Relaxed structures from a DFT study of the aqueous equilibrium [ZrCl(H2O)7]³⁺ + Cl⁻ ⇌ [ZrCl2(H2O)6]²⁺ + H2O

They can include metastable forms and fragments. Learned potentials proposed many of the starting structures.

A dissolved species (2 Cl, 12 H, 6 O and 1 Zr atoms, charge +2, singlet), relaxed in B3LYP-D4 in a continuum of water:
21
pbc="F F F"
Zr -0.08 -0.522 -0.187
Cl 1.23 -1.89 -1.777
Cl -1.845 -2.169 0.345
O 0.374 1.458 -1.134
O 0.865 -2.013 1.275
O -1.239 -0.475 -2.155
O 2.132 0.034 0.283
O -2.012 0.757 0.004
O -0.085 0.473 1.821
H -0.267 1.935 -1.688
H 0.96 2.116 -0.724
H 0.34 -2.384 2.004
H 1.731 -1.757 1.638
H -0.785 -0.492 -3.013
H -1.97 0.165 -2.217
H 2.775 0.022 -0.445
H 2.307 0.842 0.796
H -1.924 1.722 0.09
H -2.686 0.48 0.647
H -0.441 1.368 1.958
H 0.617 0.332 2.478

A dissolved species (2 Cl, 10 H, 5 O and 1 Zr atoms, charge +2, singlet), relaxed in B3LYP-D4 in a continuum of water:
18
pbc="F F F"
Zr 0.515 0.346 0.201
Cl 2.884 0.741 -0.362
Cl 0.713 1.681 2.199
O -0.894 -0.897 1.499
O 1.553 -1.446 0.962
O -1.543 1.221 -0.067
O -0.161 -1.149 -1.299
O 0.46 1.688 -1.561
H -1.695 2.172 -0.212
H 2.43 -1.766 0.691
H 1.249 1.905 -2.086
H -1.519 -1.496 1.052
H -0.848 -0.932 -1.954
H 1.069 -2.173 1.393
H -1.363 -0.52 2.263
H -0.324 1.818 -2.125
H -0.25 -2.094 -1.081
H -2.276 0.9 0.486

A dissolved species (2 Cl, 12 H, 6 O and 1 Zr atoms, charge +2, singlet), relaxed in B3LYP-D4 in a continuum of water:
21
pbc="F F F"
Zr -0.265 -0.339 -0.368
Cl -2.649 -0.497 -1.012
Cl 0.596 -2.139 -1.829
O -1.425 0.031 1.623
O -0.799 -2.304 0.675
O 1.224 -0.599 1.287
O -0.447 0.725 -2.379
O -0.233 1.859 0.089
O 1.795 0.455 -1.095
H -1.128 -2.23 1.587
H -0.095 2.192 0.992
H -0.948 0.44 2.366
H 0.327 1.231 -2.682
H 2.211 1.196 -0.622
H 1.919 0.058 1.465
H -0.204 -3.072 0.636
H -1.244 1.22 -2.628
H 2.5 -0.186 -1.289
H 0.157 2.507 -0.523
H -2.289 0.473 1.572
H 0.995 -1.019 2.134

A dissolved species (2 Cl, 10 H, 5 O and 1 Zr atoms, charge +2, singlet), relaxed in B3LYP-D4 in a continuum of water:
18
pbc="F F F"
Zr 0.451 0.204 0.492
Cl 0.963 2.037 2.051
Cl 2.375 -1.048 1.231
O -1.047 -0.021 2.099
O -0.504 -1.879 0.431
O -1.37 0.758 -0.648
O 1.298 1.784 -0.792
O 1.062 -0.652 -1.542
H -1.687 -0.754 2.122
H -1.36 0.687 2.687
H 0.045 -2.652 0.213
H -1.305 -1.955 -0.119
H -2.213 0.289 -0.519
H -1.318 1.019 -1.584
H 1.43 1.663 -1.749
H 1.308 2.735 -0.591
H 1.522 -1.509 -1.578
H 0.349 -0.703 -2.204

A dissolved species (2 Cl, 10 H, 5 O and 1 Zr atoms, charge +2, singlet), relaxed in B3LYP-D4 in a continuum of water:
18
pbc="F F F"
Zr 0.457 0.204 0.479
Cl 0.977 2.047 2.03
Cl 2.339 -1.07 1.288
O -1.024 -0.019 2.097
O -0.532 -1.864 0.402
O -1.38 0.727 -0.648
O 1.276 1.802 -0.813
O 1.104 -0.671 -1.524
H -1.68 -0.738 2.085
H -1.316 0.67 2.718
H -0.007 -2.67 0.547
H -1.086 -2.034 -0.381
H -2.231 0.296 -0.453
H -1.353 0.905 -1.604
H 1.372 1.749 -1.78
H 1.262 2.743 -0.563
H 1.263 -1.629 -1.578
H 0.56 -0.446 -2.301

A dissolved species with 12 outer waters (2 Cl, 36 H, 18 O and 1 Zr atoms, charge +2, singlet), relaxed in B3LYP-D4 in a continuum of water:
57
pbc="F F F"
Zr -1.33 -0.47 -1.228
Cl -3.748 -0.43 -1.89
Cl -0.557 -2.247 -2.9
O -2.425 -0.19 0.754
O -2.019 -2.48 -0.376
O 0.209 -1.011 0.226
O -1.426 0.696 -3.174
O -1.061 1.599 -0.595
O 0.832 0.232 -2.022
H -2.553 -2.309 0.418
H -0.767 1.769 0.343
H -1.91 -0.215 1.603
H -0.519 0.964 -3.404
H 1.382 0.626 -1.303
H 0.955 -0.378 0.348
H -1.387 -3.216 -0.131
H -1.97 1.537 -3.223
H 1.361 -0.491 -2.398
H -0.715 2.36 -1.146
H -3.018 0.607 0.818
H 0.154 -1.583 1.05
O 0.274 -2.509 2.375
H 1.258 -2.551 2.502
H 0.016 -3.342 1.925
O -3.921 2.019 1.009
H -4.87 1.899 0.847
H -3.631 2.64 0.322
O -2.513 3.095 -3.339
H -1.73 3.493 -2.903
H -3.256 3.28 -2.744
O 1.786 -3.65 -1.083
H 1.222 -3.157 -1.71
H 2.218 -2.961 -0.554
O -1.059 -0.242 3.093
H -1.587 -0.263 3.905
H -0.6 -1.112 3.028
O 2.041 1.059 0.285
H 2.831 0.691 0.748
H 1.469 1.494 0.96
O -0.025 1.967 1.839
H -0.149 2.796 2.325
H -0.351 1.244 2.426
O 2.473 3.262 -1.444
H 2.98 2.942 -2.205
H 2.432 2.498 -0.826
O -0.16 3.734 -1.879
H 0.823 3.598 -1.817
H -0.343 4.508 -1.323
O 2.968 -2.486 2.675
H 3.408 -3.257 2.286
H 3.394 -1.707 2.249
O 4.141 -0.214 1.51
H 4.812 -0.468 0.855
H 4.629 0.3 2.175
O -0.344 -4.386 0.448
H 0.477 -4.266 -0.094
H -0.6 -5.317 0.363

A dissolved species with 12 outer waters (2 Cl, 36 H, 18 O and 1 Zr atoms, charge +2, singlet), relaxed in B3LYP-D4 in a continuum of water:
57
pbc="F F F"
Zr -0.978 -0.849 -0.417
Cl -3.504 -0.997 -0.417
Cl -0.701 -2.711 -2.125
O -1.511 -0.411 1.743
O -1.236 -2.836 0.685
O 0.859 -1.172 0.752
O -1.661 0.202 -2.322
O -0.732 1.309 -0.07
O 0.846 -0.181 -1.689
H -1.519 -2.928 1.636
H -0.459 1.641 0.824
H -1.03 0.304 2.219
H -0.898 0.625 -2.749
H 1.415 0.435 -1.181
H 1.584 -0.485 0.665
H -1.584 -3.59 0.189
H -2.389 0.893 -2.27
H 1.474 -0.891 -2.002
H -0.427 1.964 -0.77
H -2.389 -0.548 2.172
H 0.812 -1.474 1.705
O 0 3.034 -1.9
H -0.765 3.636 -2.056
H 0.729 3.608 -1.618
O -3.752 -1.043 3.136
H -4.022 -0.487 3.884
H -4.561 -1.197 2.622
O 4.675 -0.668 -0.863
H 4.057 -1.194 -1.425
H 5.125 -1.319 -0.304
O 2.747 -1.91 -2.422
H 2.517 -2.828 -2.211
H 2.916 -1.894 -3.399
O -3.575 2.017 -2.238
H -3.186 2.922 -2.224
H -4.057 1.931 -1.401
O 2.618 0.724 0.27
H 2.772 1.221 1.103
H 3.469 0.303 -0.005
O 0.73 -1.952 3.297
H -0.152 -2.373 3.405
H 1.371 -2.645 3.516
O -2.311 4.49 -2.302
H -2.542 5.132 -1.611
H -2.415 4.971 -3.139
O 3.219 -1.718 -5.092
H 3.762 -2.435 -5.457
H 2.402 -1.74 -5.617
O -0.104 1.792 2.485
H -0.525 2.524 2.959
H 0.867 1.871 2.652
O -1.854 -3.044 3.279
H -2.622 -2.44 3.397
H -2.121 -3.906 3.632
O 2.623 1.978 2.748
H 3.025 1.462 3.466
H 2.97 2.878 2.86
